Relaxed crystal structures

Cu3Si3B2 (R-3m), relaxed in r2SCAN:
{"group": "R-3m", "cell": {"a": 3.376, "c": 33.305}, "sites": [["Cu", "3a", 0, 0, 0], ["Cu", "6c", 0, 0, 0.1221], ["Si", "3b", 0, 0, 0.5], ["Si", "6c", 0, 0, 0.3932], ["B", "6c", 0, 0, 0.0604]]}

Cu3Si3B2 (R-3), relaxed in r2SCAN:
{"group": "R-3", "cell": {"a": 10.244, "c": 20.936}, "sites": [["B", "18f", 0.1122, 0.0842, 0.0643], ["B", "18f", 0.0455, 0.1811, 0.0158], ["Si", "18f", 0.2563, 0.2031, 0.1368], ["Si", "18f", 0.134, 0.406, 0.0348], ["Si", "18f", 0.2338, 0.2057, 0.5186], ["Cu", "18f", 0.1529, 1.0368, 0.221], ["Cu", "18f", 0.0413, 0.6041, 0.0727], ["Cu", "18f", 0.5518, 0.1782, 0.0184]]}

Cu3Si2B2 (R-3), no spin, relaxed in r2SCAN:
{"group": "R-3", "cell": {"a": 10.061, "c": 18.291}, "sites": [["B", "18f", 0.1102, 0.0882, 0.0747], ["B", "18f", 0.0422, 0.1782, 0.0173], ["Si", "18f", 0.298, 0.2433, 0.1279], ["Si", "18f", 0.1381, 0.4107, 0.0091], ["Cu", "18f", 0.2693, 0.8484, 0.1393], ["Cu", "18f", 0.087, 0.6009, 0.0559], ["Cu", "18f", 0.4276, 0.1075, 0.0774]]}

Cu3Si3B2 (P-1), relaxed in r2SCAN:
{"group": "P-1", "cell": {"a": 5.059, "b": 5.132, "c": 24.807, "alpha": 94.1, "beta": 93.07, "gamma": 73.35}, "sites": [["B", "2i", 0.0236, 0.3279, -0.0001], ["B", "2i", 0.3271, 0.0259, -0.0001], ["B", "2i", 0.7723, 0.2378, 0.0358], ["B", "2i", 0.2402, 0.7836, 0.0357], ["B", "2i", 0.1208, 0.1243, 0.0581], ["B", "2i", 0.9001, 0.9105, 0.0583], ["Si", "2i", 0.5156, 0.5252, 0.0821], ["Si", "2i", 0.2133, 0.3457, 0.1232], ["Si", "2i", 0.8289, 0.7291, 0.1238], ["Si", "2i", 0.3523, 0.2605, 0.2119], ["Si", "2i", 0.7451, 0.8859, 0.2132], ["Si", "2i", 1.0729, 0.0284, 0.2727], ["Si", "2i", 0.5013, 0.6184, 0.2635], ["Si", "2i", -0.001, 0.5829, 0.4163], ["Si", "2i", 0.5229, -0.0229, 0.4292], ["Cu", "2i", 0.015, 0.5181, 0.2729], ["Cu", "2i", 0.7548, 0.3578, 0.3374], ["Cu", "2i", 0.2811, 0.7512, 0.3489], ["Cu", "2i", 0.2905, 0.2488, 0.3529], ["Cu", "2i", 0.7484, 0.8651, 0.3429], ["Cu", "2i", -0.0154, 0.0929, 0.4175], ["Cu", "2i", 0.5391, 0.4719, 0.4278], ["Cu", "2i", 0.7605, 0.1886, 0.5081], ["Cu", "2i", 0.2272, 0.3156, 0.4939]]}

Cu3Si3B2 (P-1), relaxed in r2SCAN:
{"group": "P-1", "cell": {"a": 5.237, "b": 5.353, "c": 39.098, "alpha": 89.58, "beta": 87.38, "gamma": 73.23}, "sites": [["B", "2i", 0.2245, 0.5901, 0.1033], ["B", "2i", 0.5487, 0.2697, 0.1031], ["B", "2i", 0.203, 0.9192, 0.1033], ["B", "2i", 0.8787, 0.2398, 0.1032], ["B", "2i", 0.9862, 0.4792, 0.082], ["B", "2i", 0.4561, 0.0283, 0.0819], ["B", "2i", 0.3318, 0.3598, 0.0676], ["B", "2i", 0.1204, 0.1462, 0.0677], ["B", "2i", 0.9585, 0.4931, 0.1277], ["B", "2i", 0.452, 0.0187, 0.1276], ["Si", "2i", 0.0444, 0.9327, 0.0278], ["Si", "2i", 0.4358, 0.5698, 0.0278], ["Si", "2i", 0.731, 0.7522, 0.0539], ["Si", "2i", 0.3351, 0.3887, 0.1477], ["Si", "2i", 0.0614, 0.1237, 0.1479], ["Si", "2i", 0.6935, 0.7579, 0.1583], ["Si", "2i", 0.3963, 0.6081, 0.1943], ["Si", "2i", 0.9689, 0.9059, 0.1948], ["Si", "2i", 0.4894, 0.4598, 0.2497], ["Si", "2i", 0.8638, 0.1044, 0.2489], ["Si", "2i", 0.2104, 0.2132, 0.2807], ["Si", "2i", 0.6013, 0.8239, 0.2732], ["Si", "2i", 0.065, 0.7465, 0.3586], ["Si", "2i", 0.8542, 0.2849, 0.4184], ["Si", "2i", 0.7145, 0.8152, 0.492], ["Cu", "2i", 0.8518, 0.5443, 0.315], ["Cu", "2i", 0.8651, 0.0287, 0.3116], ["Cu", "2i", 0.401, 0.4172, 0.3271], ["Cu", "2i", 0.4027, 0.9093, 0.3281], ["Cu", "2i", 0.053, 0.2413, 0.3584], ["Cu", "2i", 0.637, 0.596, 0.3747], ["Cu", "2i", 0.6375, 0.1009, 0.3722], ["Cu", "2i", 0.2687, 0.4359, 0.4026], ["Cu", "2i", 0.2754, 0.9436, 0.4026], ["Cu", "2i", 0.8615, 0.7991, 0.4173], ["Cu", "2i", 0.5074, 0.6283, 0.4457], ["Cu", "2i", 0.5009, 0.1265, 0.4486], ["Cu", "2i", 0.0693, 0.4796, 0.4633], ["Cu", "2i", 0.0618, 0.9886, 0.4643], ["Cu", "2i", 0.6994, 0.3259, 0.4935]]}

Cu3Si3B2 (P-1), no spin, relaxed in r2SCAN:
{"group": "P-1", "cell": {"a": 5.307, "b": 5.077, "c": 23.065, "alpha": 90.46, "beta": 87.47, "gamma": 71.79}, "sites": [["B", "2i", 0.0167, 0.3305, -0.0002], ["B", "2i", 0.3299, 0.0201, -0.0004], ["B", "2i", 0.7635, 0.2354, 0.0393], ["B", "2i", 0.221, 0.7735, 0.0383], ["B", "2i", 0.092, 0.1159, 0.0614], ["B", "2i", 0.8832, 0.8935, 0.0615], ["Si", "2i", 0.4803, 0.5128, 0.086], ["Si", "2i", 0.1788, 0.2998, 0.1322], ["Si", "2i", 0.7782, 0.7214, 0.136], ["Cu", "2i", 0.4821, 0.4621, 0.1886], ["Cu", "2i", 0.3604, 0.9911, 0.2098], ["Cu", "2i", 0.2073, 0.6558, 0.2784], ["Cu", "2i", -0.0529, 0.3967, 0.2233], ["Si", "2i", -0.1, 0.9382, 0.2188], ["Si", "2i", 0.5977, 0.2741, 0.2866], ["Cu", "2i", 0.6572, 0.744, 0.2933], ["Cu", "2i", 0.1944, 0.169, 0.3179], ["Si", "2i", 0.0348, 0.6656, 0.3718], ["Cu", "2i", 1.1819, 0.2414, 0.4338], ["Si", "2i", 0.5812, 0.9989, 0.3813], ["Cu", "2i", 0.7446, 0.3891, 0.3782], ["Si", "2i", 0.324, 0.7325, 0.4426], ["Cu", "2i", 0.1696, -0.0185, 0.5365], ["Si", "2i", 0.2356, 0.4571, 0.5235]]}

Cu3Si3B2 (P1), no spin, relaxed in r2SCAN:
{"group": "P1", "cell": {"a": 5.087, "b": 5.184, "c": 24.318, "alpha": 89.39, "beta": 91.63, "gamma": 73.67}, "sites": [["B", "1a", 0.024, 0.328, 0], ["B", "1a", 0.3327, 0.0219, -0.0002], ["B", "1a", 0.9816, 0.6677, 0.0001], ["B", "1a", 0.6738, 0.9723, 0.0001], ["B", "1a", 0.7776, 0.2177, 0.0365], ["B", "1a", 0.24, 0.7703, 0.0366], ["B", "1a", 0.2271, 0.777, 0.9626], ["B", "1a", 0.7649, 0.224, 0.9633], ["B", "1a", 0.1231, 0.1007, 0.0586], ["B", "1a", 0.9027, 0.885, 0.0583], ["B", "1a", 0.8839, 0.8943, 0.942], ["B", "1a", 0.1014, 0.1156, 0.9418], ["Si", "1a", 0.5194, 0.4912, 0.0791], ["Si", "1a", 0.4921, 0.5021, 0.9192], ["Si", "1a", 0.2067, 0.2913, 0.1272], ["Si", "1a", 0.8413, 0.6832, 0.1265], ["Si", "1a", 0.7718, 0.7248, 0.875], ["Si", "1a", 0.1722, 0.3031, 0.8705], ["Si", "1a", 0.3099, 0.1455, 0.2195], ["Si", "1a", 0.7118, 0.7962, 0.2174], ["Si", "1a", 0.4434, 0.4939, 0.2666], ["Si", "1a", 0.0746, 0.8776, 0.2692], ["Si", "1a", 0.6146, 0.3803, 0.3563], ["Si", "1a", -0.0139, -0.0071, 0.3614], ["Si", "1a", 0.325, 0.0974, 0.419], ["Si", "1a", 0.7473, 0.709, 0.4081], ["Si", "1a", 0.2309, 0.6007, 0.5595], ["Si", "1a", 0.9986, 0.1653, 0.6502], ["Si", "1a", 0.2848, 0.8162, 0.7312], ["Si", "1a", 0.9579, 0.1576, 0.7905], ["Cu", "1a", 0.569, 0.447, 0.1745], ["Cu", "1a", 0.2688, 0.5692, 0.4178], ["Cu", "1a", 0.9864, 0.4074, 0.4824], ["Cu", "1a", 0.9938, 0.9117, 0.4827], ["Cu", "1a", 0.5315, 0.2814, 0.4997], ["Cu", "1a", 0.5253, 0.7843, 0.4945], ["Cu", "1a", 0.2225, 0.1006, 0.5608], ["Cu", "1a", 0.7757, 0.4744, 0.5738], ["Cu", "1a", 0.781, -0.0397, 0.5753], ["Cu", "1a", 0.4665, 0.2948, 0.6347], ["Cu", "1a", 0.452, 0.7909, 0.6374], ["Cu", "1a", 1.0168, 0.6542, 0.654], ["Cu", "1a", 0.7077, 0.4647, 0.7184], ["Cu", "1a", 0.7003, 0.9792, 0.7103], ["Cu", "1a", 0.2499, 0.3257, 0.7285], ["Cu", "1a", 0.9654, 0.6792, 0.7881], ["Cu", "1a", 0.5109, 0.0269, 0.8063], ["Cu", "1a", 0.4838, 0.522, 0.8156]]}

Cu3Si3B2 (P1), relaxed in r2SCAN:
{"group": "P1", "cell": {"a": 5.084, "b": 5.158, "c": 24.347, "alpha": 88.23, "beta": 91.25, "gamma": 74.02}, "sites": [["B", "1a", 0.024, 0.328, 0], ["B", "1a", 0.3317, 0.0229, -0.0002], ["B", "1a", 0.9797, 0.6677, 0.0002], ["B", "1a", 0.6726, 0.972, -0.0001], ["B", "1a", 0.7768, 0.2151, 0.0363], ["B", "1a", 0.238, 0.7671, 0.0366], ["B", "1a", 0.2266, 0.7793, 0.9627], ["B", "1a", 0.7655, 0.2291, 0.9628], ["B", "1a", 0.1217, 0.0961, 0.0585], ["B", "1a", 0.9005, 0.8797, 0.0582], ["B", "1a", 0.8847, 0.8979, 0.9423], ["B", "1a", 0.1021, 0.12, 0.9419], ["Si", "1a", 0.5175, 0.4839, 0.0789], ["Si", "1a", 0.4846, 0.5083, 0.9184], ["Si", "1a", 0.2032, 0.2801, 0.1274], ["Si", "1a", 0.8393, 0.6723, 0.1266], ["Si", "1a", 0.7684, 0.7443, 0.8745], ["Si", "1a", 0.1906, 0.2884, 0.8699], ["Si", "1a", 0.3095, 0.1267, 0.2197], ["Si", "1a", 0.7103, 0.7779, 0.2173], ["Si", "1a", 0.4438, 0.4726, 0.2671], ["Si", "1a", 0.0724, 0.8534, 0.2694], ["Si", "1a", 0.6128, 0.3489, 0.3569], ["Si", "1a", 0.9821, 0.9582, 0.3612], ["Si", "1a", 0.3158, 0.0556, 0.42], ["Si", "1a", 0.7477, 0.6715, 0.41], ["Si", "1a", 0.2383, 0.5366, 0.5634], ["Si", "1a", 0.766, 0.9164, 0.5772], ["Si", "1a", 0.241, 0.7923, 0.7326], ["Si", "1a", 0.714, 0.3952, 0.7198], ["Cu", "1a", 0.5639, 0.4329, 0.1743], ["Cu", "1a", 0.2695, 0.5305, 0.4187], ["Cu", "1a", 0.9927, 0.354, 0.4829], ["Cu", "1a", 0.994, 0.855, 0.4877], ["Cu", "1a", 0.5369, 0.2284, 0.5016], ["Cu", "1a", 0.5247, 0.7349, 0.4965], ["Cu", "1a", 0.2221, 0.0399, 0.5639], ["Cu", "1a", 0.7864, 0.4197, 0.5755], ["Cu", "1a", 1.0072, 0.0914, 0.656], ["Cu", "1a", 0.4737, 0.2273, 0.6378], ["Cu", "1a", 0.4706, 0.7176, 0.6429], ["Cu", "1a", 0.0067, 0.5963, 0.6545], ["Cu", "1a", 0.939, 0.0817, 0.7993], ["Cu", "1a", 0.6995, 0.9088, 0.719], ["Cu", "1a", 0.2637, 0.2908, 0.7306], ["Cu", "1a", 0.9584, 0.5792, 0.7938], ["Cu", "1a", 0.4597, -0.0193, 0.8079], ["Cu", "1a", 0.4977, 0.4709, 0.8143]]}

Cu3Si3B2 (P1), relaxed in r2SCAN:
{"group": "P1", "cell": {"a": 5.111, "b": 5.168, "c": 25.314, "alpha": 87.19, "beta": 90.7, "gamma": 74.76}, "sites": [["B", "1a", 0.024, 0.328, 0], ["B", "1a", 0.3309, 0.0243, -0.0002], ["B", "1a", 0.9784, 0.6677, 0.0005], ["B", "1a", 0.6719, 0.9708, 0.0003], ["B", "1a", 0.7766, 0.211, 0.0352], ["B", "1a", 0.2353, 0.7661, 0.0355], ["B", "1a", 0.2252, 0.7838, 0.9643], ["B", "1a", 0.7671, 0.23, 0.9644], ["B", "1a", 0.1193, 0.0927, 0.0563], ["B", "1a", 0.8988, 0.8747, 0.0563], ["B", "1a", 0.8854, 0.9016, 0.9449], ["B", "1a", 0.102, 0.1252, 0.9438], ["Si", "1a", 0.5151, 0.4786, 0.0754], ["Si", "1a", 0.4856, 0.5129, 0.9228], ["Si", "1a", 0.198, 0.2729, 0.1224], ["Si", "1a", 0.8371, 0.6608, 0.1221], ["Si", "1a", 0.7751, 0.747, 0.8802], ["Si", "1a", 0.1882, 0.3053, 0.874], ["Si", "1a", 0.3049, 0.1089, 0.2106], ["Si", "1a", 0.7024, 0.763, 0.2091], ["Si", "1a", 0.4301, 0.4547, 0.2568], ["Si", "1a", 0.0652, 0.8339, 0.2586], ["Si", "1a", 0.596, 0.3197, 0.343], ["Si", "1a", 0.971, 0.944, 0.3456], ["Si", "1a", 0.341, 0.0482, 0.3895], ["Si", "1a", 0.7136, 0.668, 0.3883], ["Si", "1a", 0.8569, 0.5248, 0.4758], ["Si", "1a", 0.2493, 0.173, 0.4773], ["Si", "1a", 0.4837, 0.2845, 0.6547], ["Si", "1a", 0.2713, 0.8186, 0.7458], ["Cu", "1a", 0.5558, 0.4225, 0.1675], ["Cu", "1a", 0.5884, 0.293, 0.525], ["Cu", "1a", -0.0023, 0.8891, 0.5136], ["Cu", "1a", 0.5452, 0.804, 0.5286], ["Cu", "1a", 0.2484, 0.599, 0.5861], ["Cu", "1a", 0.2368, 0.111, 0.5823], ["Cu", "1a", 0.7961, 0.9713, 0.6035], ["Cu", "1a", 0.7949, 0.4743, 0.5997], ["Cu", "1a", 0.0424, 0.1469, 0.673], ["Cu", "1a", 0.4789, 0.7833, 0.6578], ["Cu", "1a", 0.0377, 0.6417, 0.6747], ["Cu", "1a", 0.7087, 0.4586, 0.7311], ["Cu", "1a", 0.718, 0.9634, 0.7286], ["Cu", "1a", 0.277, 0.323, 0.7448], ["Cu", "1a", 0.9629, 0.1177, 0.8044], ["Cu", "1a", 0.9715, 0.6249, 0.8018], ["Cu", "1a", 0.4921, 1.0113, 0.816], ["Cu", "1a", 0.5073, 0.5006, 0.825]]}

Cu3Si3B2 (P-1), relaxed in r2SCAN:
{"group": "P-1", "cell": {"a": 6.339, "b": 6.312, "c": 16.152, "alpha": 99.44, "beta": 96.02, "gamma": 102.79}, "sites": [["Cu", "2i", -0.0015, 0.2926, 0.0858], ["Cu", "2i", 0.0766, 0.9833, 0.1694], ["Cu", "2i", 0.1849, 0.4683, 0.8156], ["Cu", "2i", 0.2083, 0.0861, 0.9863], ["Cu", "2i", 0.2213, 0.6475, 0.1789], ["Cu", "2i", 0.2679, 0.885, 0.8265], ["Cu", "2i", 0.3721, 0.9096, 0.093], ["Cu", "2i", 0.3835, 0.2968, 0.1541], ["Cu", "2i", 0.4301, 0.3837, 0.9267], ["Si", "2i", 0.0272, 0.3492, 0.9441], ["Si", "2i", 0.0801, 0.3465, 0.2449], ["Si", "2i", 0.1462, 0.4859, 0.3972], ["Si", "2i", 0.1513, 0.1068, 0.7314], ["Si", "2i", 0.3957, 0.7586, 0.954], ["Si", "2i", 0.4725, 0.3997, 0.7384], ["Si", "2i", 0.4714, 0.9728, 0.2546], ["Si", "2i", 0.4712, 0.4751, 0.6015], ["Si", "2i", 0.4973, 0.8582, 0.6008], ["B", "2i", 0.044, 0.2252, 0.4533], ["B", "2i", 0.0517, 0.0478, 0.6061], ["B", "2i", 0.0618, 0.7674, 0.4463], ["B", "2i", 0.2153, 0.2141, 0.5455], ["B", "2i", 0.2224, 0.0405, 0.4475], ["B", "2i", 0.2275, 0.9299, 0.5432]]}
